Relaxed structures: amorphous Co76Sc13Zr11

A learned potential made each cell by melting and quenching, and DFT then relaxed it at 0 K.

A cell of the glass, with its volume free (Co75Sc13Zr11), relaxed in r2SCAN:
99
Lattice="11.0145 0 0 0 11.0145 0 0 0 11.0145" pbc="T T T"
Co 4.045 7.087 0.001
Co 0.179 3.784 0.147
Co 10.289 6.066 0.195
Co 9.7 1.984 0.443
Co 8.22 0.027 0.667
Co 2.187 8.376 0.661
Co 4.066 0.443 0.917
Co 7.483 2.369 0.935
Co 2.347 3.269 0.914
Co 6.799 4.64 1.134
Co 10.695 0.011 1.204
Co 2.009 10.529 1.491
Co 8.42 6.426 1.562
Co 0.339 7.537 1.585
Sc 5.004 2.577 1.734
Co 9.139 4.022 1.777
Co 4.739 5.71 1.815
Zr 4.704 8.806 1.824
Co 7.484 8.756 1.77
Co 6.275 0.029 2.043
Co 0.161 2.328 2.219
Co 2.753 6.764 2.41
Co 2.604 1.634 2.577
Zr 0.473 5.082 2.56
Co 3.115 4.289 2.847
Co 6.417 6.8 2.889
Zr 8.645 1.158 3.123
Co 2.032 9.004 3.12
Zr 10.131 9.277 3.077
Co 0.758 0.38 3.394
Co 3.809 10.753 3.478
Sc 6.931 3.992 3.596
Co 9.604 3.65 4.035
Sc 8.955 6.434 4.025
Co 5.909 1.006 4.148
Co 1.472 3.103 4.124
Co 0.872 7.35 4.104
Zr 6.93 9.316 4.136
Co 4.357 2.793 4.181
Co 4.629 5.35 4.248
Co 2.363 5.693 4.671
Zr 3.927 8 4.692
Co 2.764 1.288 5.08
Co 6.423 6.536 5.206
Co 9.462 10.368 5.244
Sc 10.666 1.714 5.482
Co 7.857 2.317 5.526
Co 10.238 7.99 5.54
Zr 1.441 10.084 5.568
Co 4.599 10.627 5.683
Sc 0.125 4.834 5.784
Co 8.219 4.709 5.892
Co 5.807 4.202 5.993
Sc 3.153 3.748 6.157
Co 5.323 1.871 6.265
Co 8.048 7.986 6.292
Co 5.786 8.433 6.609
Sc 7.302 10.962 6.625
Co 4.158 6.397 6.84
Sc 1.432 7.298 6.764
Co 9.596 6.311 7.186
Co 3.59 9.049 7.238
Co 1.027 2.779 7.489
Co 9.399 3.615 7.527
Sc 3.177 1.006 7.739
Co 9.297 1.25 7.677
Co 7.136 3.066 7.652
Sc 6.71 5.846 7.845
Zr 9.922 9.335 7.834
Co 0.44 0.466 8.043
Co 2.233 5.285 8.014
Co 4.687 3.607 8.267
Co 1.6 9.574 8.295
Co 5.511 10.209 8.261
Co 5.801 1.432 8.604
Co 7.307 8.477 8.561
Co 0.048 4.993 8.798
Co 5.025 7.883 8.803
Co 2.691 7.595 9.018
Co 4.24 5.688 9.117
Co 8.909 6.869 9.239
Co 10.583 2.56 9.265
Co 0.298 7.357 9.287
Co 7.759 10.619 9.262
Co 2.223 3.434 9.383
Co 8.061 1.863 9.584
Co 9.93 0.225 9.878
Sc 3.659 9.911 10.02
Co 6.19 3.355 10.116
Zr 8.673 4.357 10.083
Co 4.06 2.065 10.158
Co 0.699 9.569 10.396
Sc 1.432 1.219 10.611
Co 6.251 9.507 10.725
Co 6.072 0.812 10.762
Zr 6.563 6.844 10.831
Sc 1.908 5.766 10.866
Co 4.287 4.41 10.96
Zr 9.244 8.701 10.957

A cell of the glass, with its volume free (Co77Sc13Zr11), relaxed in r2SCAN:
101
Lattice="11.0572 0 0 0 11.0572 0 0 0 11.0572" pbc="T T T"
Sc 5.526 2.624 0.11
Co 4.688 9.149 0.185
Co 7.99 1.383 0.282
Co 6.416 5.377 0.314
Co 2.885 7.52 0.273
Sc 7.177 7.958 0.342
Co 2.338 9.717 0.619
Sc 10.457 10.711 0.605
Co 9.74 2.859 0.758
Sc 9.413 5.853 0.802
Co 1.757 0.834 0.958
Co 0.714 4.175 1.157
Co 0.504 8.027 1.153
Co 4.795 7.014 1.414
Co 8.118 10.164 1.534
Zr 4.103 0.36 1.712
Co 3.001 3.019 1.694
Co 0.382 2.029 2.095
Co 4.946 4.659 2.131
Co 2.688 5.402 2.122
Co 9.556 8.334 2.114
Co 6.654 0.941 2.273
Zr 7.558 3.675 2.285
Co 5.993 9.615 2.299
Co 9.067 1.21 2.462
Co 2.181 7.618 2.606
Co 0.387 5.983 2.654
Co 6.677 6.318 2.682
Co 3.941 8.913 2.705
Co 5.122 2.493 2.886
Co 10.064 3.937 2.985
Sc 1.307 10.318 3.056
Co 7.601 8.29 3.32
Co 2.335 1.616 3.515
Co 1.293 3.855 3.469
Co 4.318 6.52 3.65
Co 9.502 10.141 3.628
Co 0.085 8.091 3.818
Sc 9.185 6.284 4.028
Co 7.261 10.59 4.1
Co 6.127 4.545 4.367
Co 2.022 6.018 4.442
Zr 10.634 1.749 4.544
Zr 4.322 0.246 4.621
Zr 3.631 3.769 4.569
Co 8.753 3.922 4.9
Sc 6.846 2.101 5.045
Sc 5.547 8.52 5.082
Sc 2.564 8.501 5.194
Co 6.866 6.424 5.274
Co 10.987 9.854 5.478
Co 1.823 0.014 5.553
Co 8.856 0.172 5.701
Co 1.806 2.312 5.74
Zr 0.15 4.673 5.888
Co 4.351 6.063 5.897
Sc 8.494 8.655 5.983
Co 0.116 7.498 6.064
Co 6.351 10.95 6.411
Co 4.628 1.744 6.742
Co 7.414 4.408 6.687
Co 9.142 2.384 6.796
Co 5.236 3.997 6.802
Co 8.857 6.228 6.836
Co 2.132 6.361 6.823
Co 4.086 10.084 6.908
Co 10.892 0.812 6.974
Co 2.768 3.65 7.303
Co 6.38 6.589 7.54
Co 4.059 7.815 7.491
Co 1.741 8.867 7.653
Co 0.418 3.017 7.82
Co 8.173 0.011 7.851
Zr 2.457 0.757 7.91
Co 9.312 4.223 8.12
Co 4.037 5.469 8.165
Zr 10.395 9.775 8.268
Zr 6.977 2.335 8.371
Zr 6.115 9.158 8.532
Zr 10.756 6.691 8.587
Co 5.174 0.495 8.726
Co 1.504 4.918 8.739
Co 8.413 8.143 8.678
Co 4.246 2.894 8.889
Co 2.516 7.041 9.104
Co 6.021 4.743 9.174
Co 3.362 9.412 9.346
Sc 9.897 1.662 9.355
Co 8.087 5.939 9.35
Co 4.972 7.092 9.835
Co 1.175 10.983 9.822
Co 10.586 4.286 10.03
Co 1.029 8.621 10.038
Co 8.212 10.369 10.054
Co 3.588 0.659 10.331
Sc 1.73 2.651 10.266
Co 8.085 3.774 10.419
Co 9.762 8.246 10.615
Sc 3.602 5.016 10.737
Co 1.025 6.078 10.998
Co 6.187 10.909 11.009

A cell of the glass, with its volume free (Co75Sc13Zr11), relaxed in r2SCAN:
99
Lattice="11.0056 0 0 0 11.0056 0 0 0 11.0056" pbc="T T T"
Co 9.243 3.044 0.139
Co 4.768 4.294 0.094
Zr 2.905 9.624 0.347
Zr 3.313 1.793 0.36
Co 10.283 7.018 0.372
Co 7.443 10.496 0.403
Co 0.674 2.861 0.455
Co 7.181 4.408 0.688
Sc 10.072 0.647 1.038
Co 7.434 1.69 1.132
Sc 3.453 6.413 1.096
Co 9.552 4.904 1.243
Co 0.87 5.346 1.213
Co 7.953 6.834 1.418
Co 5.255 0.387 1.546
Sc 5.805 8.605 1.45
Co 0.987 7.76 1.725
Co 2.475 3.81 2.05
Co 0.952 10.092 2.048
Co 5.836 5.907 2.195
Co 1.31 1.392 2.332
Zr 5.551 3.091 2.34
Sc 9.395 8.838 2.264
Co 8.427 2.957 2.674
Co 3.308 0.146 2.776
Co 10.249 6.368 2.83
Co 2.773 8.721 2.912
Co 7.937 5.162 2.999
Sc 7.365 0.124 3.067
Zr 11.002 3.503 3.344
Co 3.959 4.85 3.509
Co 10.379 0.141 3.575
Co 4.435 7.19 3.612
Co 4.869 9.656 3.639
Sc 1.777 6.223 3.72
Co 2.93 2.252 3.84
Co 6.829 8.205 3.844
Co 5.122 1.082 4.262
Co 1.512 10.417 4.302
Co 0.223 8.432 4.421
Co 8.799 7.104 4.451
Co 6.923 3.001 4.562
Co 8.824 9.609 4.701
Co 8.855 4.366 4.924
Co 0.917 1.581 5.019
Co 4.692 3.349 5.09
Sc 6.264 5.687 5.118
Co 10.626 5.749 5.136
Zr 8.958 1.594 5.201
Co 2.118 4.192 5.171
Co 2.709 8.204 5.175
Co 6.424 10.183 5.31
Co 5.048 8.045 5.658
Zr 3.551 10.567 5.76
Co 10.604 10.632 5.906
Co 3.675 5.927 5.951
Co 7.406 8.125 6.134
Co 9.91 8.301 6.468
Co 1.231 9.282 6.726
Sc 6.103 1.509 6.833
Zr 2.94 2.314 6.777
Sc 10.928 3.459 6.759
Co 8.235 10.377 6.827
Co 7.599 3.597 6.878
Zr 1.156 6.596 6.972
Co 4.993 4.248 7.144
Sc 8.827 5.936 7.103
Co 3.42 8.2 7.445
Co 0.84 0.891 7.491
Co 8.759 1.541 7.794
Co 2.214 4.421 7.84
Zr 5.566 9.524 7.816
Co 6.124 6.876 7.902
Co 8.267 8.405 8.273
Co 2.574 10.684 8.424
Zr 10.27 10.279 8.697
Co 4.379 0.916 8.8
Co 6.415 4.711 8.869
Sc 3.774 5.981 8.91
Co 4.12 3.258 9.039
Co 8.563 3.574 8.995
Co 10.492 7.606 8.975
Co 1.759 8.626 9.017
Co 7.421 10.632 9.023
Co 1.786 2.459 9.207
Co 10.572 2.043 9.375
Sc 0.052 4.838 9.601
Co 4.323 8.271 9.828
Zr 6.321 2.271 10.039
Sc 8.271 6.18 9.99
Co 6.68 8.426 10.025
Co 8.621 1.106 10.11
Co 1.169 0.375 10.299
Co 1.495 6.893 10.419
Co 5.289 10.508 10.38
Co 2.432 4.342 10.564
Co 8.888 8.863 10.596
Co 5.83 6.37 10.727
Co 0.248 9.15 10.94

A cell of the glass, with its volume free (Co77Sc13Zr11), relaxed in r2SCAN:
101
Lattice="11.0736 0 0 0 11.0736 0 0 0 11.0736" pbc="T T T"
Sc 9.578 5.661 0.137
Co 1.973 10.501 0.183
Co 1.138 6.536 0.491
Sc 5.185 8.342 0.524
Co 6.863 5.979 0.661
Co 7.903 8.342 0.815
Zr 8.051 2.114 0.867
Co 2.632 8.385 0.886
Co 6.57 10.783 0.932
Sc 3.596 5.621 1.058
Sc 10.682 8.619 1.231
Zr 10.813 0.755 1.257
Co 5.115 1.855 1.507
Co 2.52 1.329 1.578
Zr 0.832 4.012 1.868
Co 8.565 10.582 2.123
Co 4.416 10.579 2.178
Co 3.435 3.385 2.384
Co 8.949 4.094 2.376
Co 8.386 6.549 2.389
Co 5.815 6.718 2.55
Sc 6.167 3.944 2.562
Co 1.782 7.128 2.695
Co 10.608 6.344 2.792
Sc 1.973 10.055 2.84
Co 3.961 8.094 2.919
Co 6.607 0.949 3.098
Co 9.451 1.857 3.092
Sc 6.491 9.171 3.32
Co 9.082 8.611 3.45
Co 0.865 1.583 3.581
Co 10.497 10.602 3.632
Zr 3.7 1.479 4.031
Co 0.291 8.414 4.111
Co 2.046 3.875 4.234
Sc 3.867 5.616 4.205
Sc 10.3 4.211 4.505
Co 8.269 10.874 4.472
Zr 7.22 5.878 4.628
Co 1.061 6.059 4.638
Co 4.129 9.934 4.557
Zr 7.859 2.485 4.98
Co 5.378 3.427 4.979
Co 2.602 8.088 4.963
Co 9.66 7.048 5.097
Co 5.814 0.625 5.31
Co 10.264 1.148 5.346
Co 5.11 7.638 5.271
Co 7.901 8.578 5.603
Co 1.403 2.197 5.732
Sc 1.487 10.539 5.793
Co 9.964 9.688 5.872
Co 5.985 9.601 6.123
Co 3.373 3.481 6.349
Co 0.578 7.625 6.338
Co 5.381 5.296 6.509
Co 1.296 4.685 6.562
Co 2.928 6.387 6.585
Co 7.726 0.116 6.713
Co 3.684 1.085 6.672
Co 10.501 3.092 6.727
Co 10.163 5.552 6.713
Co 3.715 9.708 6.797
Co 8.249 4.256 7.039
Co 7.459 6.712 6.997
Sc 6.004 2.692 7.383
Co 10.947 0.623 7.505
Co 9.447 7.886 7.483
Co 8.842 1.9 7.6
Co 2.335 8.262 7.783
Zr 5.113 7.666 8.029
Co 7.44 9.15 7.99
Co 0.209 9.279 7.984
Co 5.211 10.812 8.094
Zr 1.561 2.46 8.331
Co 9.272 10.424 8.421
Zr 3.603 4.777 8.628
Co 6.642 5.198 8.638
Co 2.137 10.82 8.583
Co 8.92 5.876 8.742
Co 4.156 2.078 8.761
Co 10.386 4.068 8.813
Sc 0.589 6.404 8.758
Sc 7.207 0.819 9.396
Co 8.155 3.441 9.445
Co 3.693 9.326 9.513
Co 9.833 1.46 9.642
Co 7.458 7.382 9.703
Co 9.72 8.323 9.793
Co 3.087 7.057 9.949
Co 0.042 10.628 9.906
Co 1.304 8.636 10.006
Co 6.436 9.614 9.97
Co 5.207 6.135 10.128
Co 1.324 4.473 10.431
Zr 5.637 3.468 10.538
Co 1.314 1.659 10.645
Zr 4.276 0.455 10.666
Co 8.842 10.358 10.875
Co 3.101 3.051 11.044
Co 10.442 3.148 10.98
